Relaxed structures: Fm-3m Rb2O(110) on P63mc CdSe(10-10)

5 cells of Rb2O(110) on 5 of CdSe(10-10), with [1-1-2] along [1-21-3]; the film is strained by +0.8% and −4.8% in the plane and +3.1% along its normal. The learned potential PET-MAD placed the film on the substrate, for up to three pairs of terminations. DFT then relaxed up to 6 Å on each side of the interface, with the rest of the substrate held and the rest of the film rigid, and the same atoms of each slab alone.

The interface (60 Cd, 40 O, 80 Rb and 60 Se atoms), relaxed in r2SCAN+rVV10:
240
Lattice="4.3285 7.0487 0 -17.3138 7.0487 0 0 0 53.76" pbc="T T F"
Se -6.494 4.154 6.846
Se -2.165 4.154 6.846
Se 2.163 4.154 6.846
Se -10.822 11.203 6.846
Se -6.493 11.203 6.846
Cd -15.146 6.535 7.683
Cd -10.818 6.535 7.683
Cd -6.49 6.535 7.683
Cd -2.161 6.535 7.683
Cd 2.167 6.535 7.683
Cd -8.657 3.524 8.194
Cd -4.328 3.524 8.194
Cd 0 3.524 8.194
Cd -12.985 10.572 8.194
Cd -8.657 10.572 8.194
Se 0.001 0.805 8.314
Se -12.984 7.853 8.314
Se -8.656 7.853 8.314
Se -4.327 7.853 8.314
Se 0.001 7.853 8.314
Se -8.658 4.354 10.748
Se -4.329 4.354 10.748
Se -0.001 4.354 10.748
Se -12.986 11.402 10.748
Se -8.658 11.402 10.748
Cd -12.984 7.003 10.834
Cd -8.656 7.003 10.834
Cd -4.328 7.003 10.834
Cd 0.001 7.003 10.834
Cd -12.985 14.052 10.834
Cd -6.493 3.523 12.026
Cd -2.164 3.523 12.026
Cd 2.164 3.523 12.026
Se -15.15 7.919 12.026
Se -10.821 7.919 12.026
Se -6.493 7.919 12.026
Se -2.164 7.919 12.026
Se 2.164 7.919 12.026
Cd -10.821 10.571 12.026
Cd -6.493 10.571 12.026
Se -6.493 4.394 14.525
Se -2.164 4.394 14.525
Se 2.164 4.394 14.525
Cd -15.15 7.047 14.525
Cd -10.821 7.047 14.525
Cd -6.493 7.047 14.525
Cd -2.164 7.047 14.525
Cd 2.164 7.047 14.525
Se -10.821 11.443 14.525
Se -6.493 11.443 14.525
Se 0 0.87 15.774
Cd -4.329 3.523 15.774
Cd 0 3.523 15.774
Se -12.985 7.919 15.774
Se -8.657 7.919 15.774
Se -4.329 7.919 15.774
Se 0 7.919 15.774
Cd -12.985 10.571 15.774
Cd -8.657 10.571 15.774
Cd -4.329 10.571 15.774
Se -8.657 4.394 18.273
Se -4.329 4.394 18.273
Se 0 4.394 18.273
Cd -12.985 7.047 18.273
Cd -8.657 7.047 18.273
Cd -4.328 7.047 18.273
Cd 0 7.047 18.273
Cd 4.328 7.047 18.273
Se -12.985 11.443 18.273
Se -8.657 11.443 18.273
Cd -6.493 3.523 19.523
Cd -2.164 3.523 19.523
Cd 2.164 3.523 19.523
Se -15.15 7.919 19.523
Se -10.821 7.919 19.523
Se -6.493 7.919 19.523
Se -2.164 7.919 19.523
Se 2.164 7.919 19.523
Cd -10.821 10.571 19.523
Cd -6.493 10.571 19.523
Se -6.493 4.394 22.022
Se -2.164 4.394 22.022
Se 2.164 4.394 22.022
Cd -15.15 7.047 22.022
Cd -10.821 7.047 22.022
Cd -6.493 7.047 22.022
Cd -2.164 7.047 22.022
Cd 2.164 7.047 22.022
Se -10.821 11.443 22.022
Se -6.493 11.443 22.022
Se -8.644 8.034 23.095
Se 0.018 0.862 23.245
Se -13.017 7.912 23.213
Se -4.325 7.931 23.239
Se -0.008 7.954 23.188
Cd -0.042 3.52 23.294
Cd -4.295 3.556 23.256
Cd -12.947 10.571 23.253
Cd -4.365 10.579 23.265
Cd -8.649 10.667 23.476
Cd -13.257 6.68 25.529
Cd -8.375 7.123 25.522
Cd 0.021 6.899 25.603
Se -4.128 4.566 25.747
Cd -12.936 14.035 25.731
Se -8.598 4.432 25.766
Cd -4.41 7.3 25.812
Se -12.878 11.326 25.831
Cd -6.322 3.247 25.932
Se -0.235 4.266 25.881
Cd -15.221 10.254 25.981
Se -8.943 11.149 26.119
Se -10.861 7.252 26.469
Se 2.158 7.758 26.777
Se -2.053 7.939 26.903
Se -15.114 7.874 27.042
Se -6.538 8.116 27.035
Cd -11.355 9.644 27.362
Cd -6.531 11.337 27.394
Cd -2.506 3.243 27.457
Rb -5.204 5.422 29.096
Rb -12.621 6.638 29.334
Rb -9.325 7.45 29.342
Rb -3.568 9.983 29.26
O -10.454 4.706 29.422
O -11.768 9.521 29.41
Rb -14.394 10.888 29.365
Rb -11.388 12.379 29.435
Rb -0.081 1.752 29.484
O -2.577 3.484 29.521
Rb -2.012 6.252 29.724
Rb 1.147 7.527 29.808
Rb -6.54 9.062 30.082
O 3.541 6.272 30.214
O -4.297 7.593 30.228
Rb -4.184 2.877 31.881
Rb -10.563 9.906 31.861
O -9.779 12.784 31.892
O 1.319 2.721 32.022
O -6.572 4.136 32.04
Rb -1.053 4.083 32.012
Rb -8.886 5.468 31.979
O -8.347 8.309 32.04
Rb -13.591 8.506 31.987
Rb -7.602 11.323 32.042
O -0.447 6.908 32.095
Rb 1.972 5.491 32.241
Rb -5.851 6.831 32.258
Rb -16.591 7.005 32.255
Rb -2.787 8.399 32.253
Rb -0.25 2.008 34.53
Rb -8.042 3.418 34.53
O -2.648 3.419 34.532
O -10.439 4.829 34.532
Rb -5.042 4.838 34.53
Rb -12.833 6.248 34.53
Rb -1.982 6.237 34.53
O 3.412 6.238 34.532
Rb -9.773 7.647 34.53
O -4.379 7.648 34.532
Rb 1.018 7.657 34.53
O -12.171 9.058 34.532
Rb -6.773 9.067 34.53
Rb -14.564 10.477 34.53
Rb -11.504 11.876 34.53
Rb -4.146 2.713 36.974
O 1.248 2.714 36.976
O -6.544 4.124 36.976
Rb -1.146 4.133 36.974
Rb -8.937 5.543 36.974
Rb 1.914 5.532 36.974
Rb -5.877 6.942 36.974
O -0.484 6.943 36.976
Rb -16.728 6.952 36.974
Rb -13.669 8.352 36.974
O -8.275 8.353 36.976
Rb -2.877 8.362 36.974
Rb -10.668 9.772 36.974
Rb -7.609 11.171 36.974
O -10.007 12.582 36.976
Rb -0.25 2.008 39.418
Rb -8.042 3.418 39.418
O -2.648 3.419 39.42
O -10.439 4.829 39.42
Rb -5.042 4.838 39.418
Rb -12.833 6.248 39.418
Rb -1.982 6.237 39.418
O 3.412 6.238 39.42
Rb -9.773 7.647 39.418
O -4.379 7.648 39.42
Rb 1.018 7.657 39.418
O -12.171 9.058 39.42
Rb -6.773 9.067 39.418
Rb -14.564 10.477 39.418
Rb -11.504 11.876 39.418
Rb -4.146 2.713 41.862
O 1.248 2.714 41.864
O -6.544 4.124 41.864
Rb -1.146 4.133 41.862
Rb -8.937 5.543 41.862
Rb 1.914 5.532 41.862
Rb -5.877 6.942 41.862
O -0.484 6.943 41.864
Rb -16.728 6.952 41.862
Rb -13.669 8.352 41.862
O -8.275 8.353 41.864
Rb -2.877 8.362 41.862
Rb -10.668 9.772 41.862
Rb -7.609 11.171 41.862
O -10.007 12.582 41.864
Rb -0.264 1.991 44.312
Rb -8.056 3.4 44.312
Rb -5.039 4.844 44.31
Rb -1.996 6.22 44.312
Rb -12.83 6.254 44.31
Rb -9.787 7.63 44.312
Rb 1.021 7.663 44.31
Rb -6.77 9.073 44.31
Rb -14.562 10.483 44.31
Rb -11.518 11.859 44.312
O -2.656 3.417 44.51
O -10.447 4.827 44.51
O 3.404 6.237 44.51
O -4.387 7.646 44.51
O -12.178 9.056 44.51
O 1.244 2.709 46.485
O -6.547 4.119 46.485
O -0.487 6.939 46.485
O -8.278 8.348 46.485
O -10.01 12.578 46.485
Rb -4.21 2.675 46.872
Rb -1.073 4.159 46.877
Rb 1.85 5.495 46.872
Rb -8.864 5.568 46.877
Rb -5.941 6.904 46.872
Rb -16.656 6.978 46.877
Rb -13.733 8.314 46.872
Rb -2.805 8.388 46.877
Rb -10.596 9.798 46.877
Rb -7.673 11.134 46.872

The strained slab of Fm-3m Rb2O(110) alone (40 O and 80 Rb atoms), relaxed in r2SCAN+rVV10:
120
Lattice="4.3285 7.0487 0 -17.3138 7.0487 0 0 0 30.72" pbc="T T F"
Rb -0.311 1.986 6.722
Rb -8.102 3.396 6.722
Rb -4.974 4.88 6.721
Rb -2.042 6.215 6.722
Rb -12.765 6.289 6.721
Rb -9.833 7.625 6.722
Rb 1.085 7.699 6.721
Rb -6.706 9.109 6.721
Rb -14.497 10.518 6.721
Rb -11.565 11.854 6.722
O -2.643 3.432 7.066
O -10.434 4.842 7.066
O 3.417 6.252 7.066
O -4.374 7.661 7.066
O -12.166 9.071 7.066
O 1.251 2.728 9.079
O -6.541 4.138 9.079
O -0.481 6.957 9.079
O -8.272 8.367 9.079
O -10.004 12.596 9.079
Rb -4.155 2.71 9.257
Rb -1.136 4.156 9.257
Rb 1.905 5.529 9.257
Rb -8.927 5.565 9.257
Rb -5.887 6.939 9.257
Rb -16.718 6.975 9.257
Rb -13.678 8.349 9.257
Rb -2.867 8.385 9.257
Rb -10.659 9.795 9.257
Rb -7.618 11.168 9.257
Rb -0.249 2.02 11.693
Rb -8.041 3.429 11.693
O -2.647 3.431 11.695
O -10.438 4.841 11.695
Rb -5.041 4.85 11.693
Rb -1.981 6.249 11.693
Rb -12.832 6.26 11.693
O 3.413 6.25 11.695
Rb -9.772 7.659 11.693
O -4.379 7.66 11.695
Rb 1.019 7.669 11.693
O -12.17 9.07 11.695
Rb -6.772 9.079 11.693
Rb -14.563 10.489 11.693
Rb -11.504 11.888 11.693
Rb -4.145 2.725 14.136
O 1.248 2.726 14.139
O -6.543 4.136 14.139
Rb -1.145 4.145 14.136
Rb 1.915 5.544 14.136
Rb -8.936 5.555 14.136
Rb -16.727 6.964 14.136
Rb -5.876 6.954 14.136
O -0.483 6.955 14.139
Rb -13.668 8.364 14.136
O -8.274 8.365 14.139
Rb -2.877 8.374 14.136
Rb -10.668 9.784 14.136
Rb -7.608 11.183 14.136
O -10.006 12.594 14.139
Rb -0.249 2.02 16.58
Rb -8.041 3.429 16.58
O -2.647 3.431 16.583
O -10.438 4.841 16.583
Rb -5.041 4.85 16.58
Rb -1.981 6.249 16.58
Rb -12.832 6.26 16.58
O 3.413 6.25 16.583
Rb -9.772 7.659 16.58
O -4.379 7.66 16.583
Rb 1.019 7.669 16.58
O -12.17 9.07 16.583
Rb -6.772 9.079 16.58
Rb -14.563 10.489 16.58
Rb -11.504 11.888 16.58
Rb -4.145 2.725 19.024
O 1.248 2.726 19.026
O -6.543 4.136 19.026
Rb -1.145 4.145 19.024
Rb 1.915 5.544 19.024
Rb -8.936 5.555 19.024
Rb -16.727 6.964 19.024
Rb -5.876 6.954 19.024
O -0.483 6.955 19.026
Rb -13.668 8.364 19.024
O -8.274 8.365 19.026
Rb -2.877 8.374 19.024
Rb -10.668 9.784 19.024
Rb -7.608 11.183 19.024
O -10.006 12.594 19.026
Rb -0.264 2.002 21.474
Rb -8.055 3.412 21.474
Rb -5.038 4.856 21.473
Rb -1.995 6.232 21.474
Rb -12.829 6.266 21.473
Rb -9.786 7.641 21.474
Rb 1.022 7.675 21.473
Rb -6.77 9.085 21.473
Rb -14.561 10.495 21.473
Rb -11.518 11.871 21.474
O -2.655 3.429 21.672
O -10.446 4.839 21.672
O 3.405 6.249 21.672
O -4.386 7.658 21.672
O -12.178 9.068 21.672
O 1.245 2.721 23.647
O -6.546 4.131 23.647
O -0.486 6.95 23.647
O -8.277 8.36 23.647
O -10.009 12.589 23.647
Rb -4.209 2.687 24.034
Rb -1.072 4.17 24.039
Rb 1.851 5.507 24.034
Rb -8.864 5.58 24.039
Rb -5.941 6.916 24.034
Rb -16.655 6.99 24.039
Rb -13.732 8.326 24.034
Rb -2.804 8.4 24.039
Rb -10.595 9.809 24.039
Rb -7.672 11.146 24.034
